Relaxed structures: Fm-3m NaCl(110) on P2/c GdTaO4(001)

4 cells of NaCl(110) on 3 of GdTaO4(001), with [001] along [010]; the film is strained by −1.6% and −1.8% in the plane and +1.5% along its normal. The learned potential PET-MAD placed the film on the substrate, for up to three pairs of terminations. DFT then relaxed up to 6 Å on each side of the interface, with the rest of the substrate held and the rest of the film rigid, and the same atoms of each slab alone.

The interface (40 Cl, 21 Gd, 40 Na, 84 O and 21 Ta atoms), relaxed in r2SCAN+rVV10:
206
Lattice="0 5.4617 0 -15.4229 0 0 0 0 51.2" pbc="T T F"
O -15.173 2.74 6.744
O -10.032 2.74 6.744
O -4.891 2.74 6.744
O -12.047 5.14 6.927
O -6.906 5.14 6.927
O -1.765 5.14 6.927
Gd -13.541 1.294 7.844
Gd -8.4 1.294 7.844
Gd -3.26 1.294 7.844
Ta -10.941 3.945 7.791
Ta -5.8 3.945 7.791
Ta -0.659 3.945 7.791
O -14.756 5.08 8.541
O -9.615 5.08 8.541
O -4.474 5.08 8.541
O -12.261 2.975 8.881
O -7.12 2.975 8.881
O -1.979 2.975 8.881
O -14.933 2.45 9.348
O -9.792 2.45 9.348
O -4.651 2.45 9.348
O -12.327 0.409 9.611
O -7.186 0.409 9.611
O -2.045 0.409 9.611
Ta -11.141 1.624 10.436
Ta -6 1.624 10.436
Ta -0.859 1.624 10.436
Gd -13.729 4.163 10.426
Gd -8.588 4.163 10.426
Gd -3.448 4.163 10.426
O -15.132 0.396 11.234
O -9.991 0.396 11.234
O -4.85 0.396 11.234
O -12.494 2.407 11.65
O -7.353 2.407 11.65
O -2.212 2.407 11.65
O -15.253 3.023 11.854
O -10.112 3.023 11.854
O -4.971 3.023 11.854
O -12.641 5.005 12.277
O -7.5 5.005 12.277
O -2.359 5.005 12.277
Gd -14.03 1.283 13.059
Gd -8.889 1.283 13.059
Gd -3.748 1.283 13.059
Ta -11.46 3.785 13.059
Ta -6.319 3.785 13.059
Ta -1.178 3.785 13.059
O -15.419 5.005 13.842
O -10.278 5.005 13.842
O -5.137 5.005 13.842
O -12.794 3.068 14.337
O -7.653 3.068 14.337
O -2.512 3.068 14.337
O -10.435 2.394 14.426
O -5.294 2.394 14.426
O -0.153 2.394 14.426
O -12.951 0.457 14.921
O -7.81 0.457 14.921
O -2.669 0.457 14.921
Ta -11.769 1.676 15.704
Ta -6.628 1.676 15.704
Ta -1.487 1.676 15.704
Gd -14.34 4.179 15.704
Gd -9.199 4.179 15.704
Gd -4.058 4.179 15.704
O -10.588 0.457 16.486
O -5.447 0.457 16.486
O -0.306 0.457 16.486
O -13.103 2.394 16.982
O -7.962 2.394 16.982
O -2.821 2.394 16.982
O -10.745 3.068 17.071
O -5.604 3.068 17.071
O -0.463 3.068 17.071
O -13.26 5.005 17.566
O -8.119 5.005 17.566
O -2.978 5.005 17.566
Gd -14.649 1.283 18.349
Gd -9.508 1.283 18.349
Gd -4.367 1.283 18.349
Ta -12.079 3.785 18.349
Ta -6.938 3.785 18.349
Ta -1.797 3.785 18.349
O -10.897 5.005 19.131
O -5.756 5.005 19.131
O -0.615 5.005 19.131
O -13.411 3.044 19.574
O -8.273 3.036 19.566
O -3.129 3.047 19.571
O -11.041 2.388 19.778
O -5.899 2.393 19.768
O -0.754 2.399 19.791
O -13.543 0.428 20.2
O -8.396 0.416 20.181
O -3.245 0.44 20.194
Ta -12.381 1.635 21.014
Ta -7.238 1.627 20.991
Ta -2.073 1.631 21.024
Gd -14.945 4.19 21.022
Gd -9.807 4.167 20.989
Gd -4.647 4.186 20.98
O -11.28 0.346 21.875
O -6.134 0.361 21.871
O -0.958 0.381 21.879
O -13.688 2.53 22.112
O -8.537 2.507 22.101
O -3.396 2.534 22.122
O -11.219 2.927 22.491
O -6.076 2.95 22.472
O -0.961 2.935 22.549
O -8.722 5.184 22.838
O -3.577 5.223 22.834
O -13.871 5.208 22.893
Ta -12.523 4.018 23.504
Ta -7.39 4.004 23.49
Ta -2.338 3.977 23.538
Gd -9.962 1.295 23.713
Gd -4.855 1.356 23.684
Gd -15.107 1.365 23.776
O -11.298 4.971 24.473
O -6.194 4.981 24.48
O -1.137 4.992 24.493
O -8.286 2.939 24.659
O -13.436 2.952 24.672
O -3.402 3.056 24.7
Cl -0.93 1.845 26.342
Na -5.027 4.09 26.335
Cl -9.289 0.916 26.473
Cl -5.118 1.384 26.504
Na -9.094 3.706 26.62
Cl -13.072 0.781 26.712
Na -1.091 4.505 26.68
Na -12.976 3.55 26.791
Na -7.135 1.185 28.387
Na -3.17 1.498 28.406
Cl -7.058 3.926 28.415
Cl -3.183 4.214 28.427
Na -11.062 0.963 28.531
Na -14.796 1.279 28.649
Cl -10.953 3.701 28.59
Cl -14.832 3.993 28.74
Cl -9.006 1.157 30.475
Cl -5.16 1.302 30.451
Cl -1.358 1.303 30.512
Na -8.982 3.89 30.507
Na -5.162 4.035 30.457
Cl -12.873 1.201 30.595
Na -12.858 3.932 30.593
Na -1.358 4.034 30.573
Na -14.807 1.254 32.523
Na -10.951 1.254 32.523
Na -7.096 1.254 32.523
Na -3.24 1.254 32.523
Cl -14.807 3.985 32.523
Cl -10.951 3.985 32.523
Cl -7.096 3.985 32.523
Cl -3.24 3.985 32.523
Cl -12.879 1.254 34.515
Cl -9.024 1.254 34.515
Cl -5.168 1.254 34.515
Cl -1.312 1.254 34.515
Na -12.879 3.985 34.515
Na -9.024 3.985 34.515
Na -5.168 3.985 34.515
Na -1.312 3.985 34.515
Na -14.807 1.254 36.508
Na -10.951 1.254 36.508
Na -7.096 1.254 36.508
Na -3.24 1.254 36.508
Cl -14.807 3.985 36.508
Cl -10.951 3.985 36.508
Cl -7.096 3.985 36.508
Cl -3.24 3.985 36.508
Cl -12.879 1.254 38.5
Cl -9.024 1.254 38.5
Cl -5.168 1.254 38.5
Cl -1.312 1.254 38.5
Na -12.879 3.985 38.5
Na -9.024 3.985 38.5
Na -5.168 3.985 38.5
Na -1.312 3.985 38.5
Na -14.811 1.254 40.46
Na -10.955 1.254 40.46
Na -7.1 1.254 40.46
Na -3.244 1.254 40.46
Cl -14.806 3.984 40.511
Cl -10.95 3.984 40.511
Cl -7.094 3.984 40.511
Cl -3.238 3.984 40.511
Cl -12.881 1.254 42.454
Cl -9.026 1.254 42.454
Cl -5.17 1.254 42.454
Cl -1.314 1.254 42.454
Na -12.873 3.986 42.552
Na -9.017 3.986 42.552
Na -5.161 3.986 42.552
Na -1.306 3.986 42.552
Na -14.813 1.255 44.304
Na -10.957 1.255 44.304
Na -7.101 1.255 44.304
Na -3.246 1.255 44.304
Cl -14.802 3.983 44.513
Cl -10.946 3.983 44.513
Cl -7.091 3.983 44.513
Cl -3.235 3.983 44.513

The strained slab of Fm-3m NaCl(110) alone (40 Cl and 40 Na atoms), relaxed in r2SCAN+rVV10:
80
Lattice="0 5.4617 0 -15.4229 0 0 0 0 32" pbc="T T F"
Cl -12.863 1.247 7.002
Cl -9.009 1.236 7.001
Cl -5.153 1.24 6.999
Cl -1.297 1.243 7
Na -12.87 3.981 7.205
Na -9.015 3.969 7.205
Na -5.162 3.972 7.203
Na -1.304 3.977 7.203
Na -14.792 1.246 8.95
Na -10.937 1.245 8.954
Na -7.081 1.24 8.952
Na -3.225 1.244 8.95
Cl -14.797 3.976 9.058
Cl -10.94 3.974 9.059
Cl -7.085 3.969 9.059
Cl -3.23 3.975 9.056
Cl -12.867 1.246 11.005
Cl -9.011 1.242 11.005
Cl -5.155 1.244 11.002
Cl -1.299 1.244 11.003
Na -12.869 3.979 11.053
Na -9.012 3.974 11.052
Na -5.157 3.977 11.05
Na -1.303 3.977 11.052
Na -14.794 1.246 13.011
Na -10.938 1.246 13.011
Na -7.083 1.246 13.011
Na -3.227 1.246 13.011
Cl -14.794 3.977 13.011
Cl -10.938 3.977 13.011
Cl -7.083 3.977 13.011
Cl -3.227 3.977 13.011
Cl -12.866 1.246 15.003
Cl -9.011 1.246 15.003
Cl -5.155 1.246 15.003
Cl -1.299 1.246 15.003
Na -12.866 3.977 15.003
Na -9.011 3.977 15.003
Na -5.155 3.977 15.003
Na -1.299 3.977 15.003
Na -14.794 1.246 16.996
Na -10.938 1.246 16.996
Na -7.083 1.246 16.996
Na -3.227 1.246 16.996
Cl -14.794 3.977 16.996
Cl -10.938 3.977 16.996
Cl -7.083 3.977 16.996
Cl -3.227 3.977 16.996
Cl -12.866 1.246 18.988
Cl -9.011 1.246 18.988
Cl -5.155 1.246 18.988
Cl -1.299 1.246 18.988
Na -12.866 3.977 18.988
Na -9.011 3.977 18.988
Na -5.155 3.977 18.988
Na -1.299 3.977 18.988
Na -14.798 1.246 20.948
Na -10.942 1.246 20.948
Na -7.087 1.246 20.948
Na -3.231 1.246 20.948
Cl -14.793 3.976 20.999
Cl -10.937 3.976 20.999
Cl -7.081 3.976 20.999
Cl -3.225 3.976 20.999
Cl -12.868 1.246 22.942
Cl -9.013 1.246 22.942
Cl -5.157 1.246 22.942
Cl -1.301 1.246 22.942
Na -12.86 3.978 23.04
Na -9.004 3.978 23.04
Na -5.148 3.978 23.04
Na -1.293 3.978 23.04
Na -14.8 1.247 24.792
Na -10.944 1.247 24.792
Na -7.088 1.247 24.792
Na -3.233 1.247 24.792
Cl -14.789 3.975 25.001
Cl -10.933 3.975 25.001
Cl -7.078 3.975 25.001
Cl -3.222 3.975 25.001
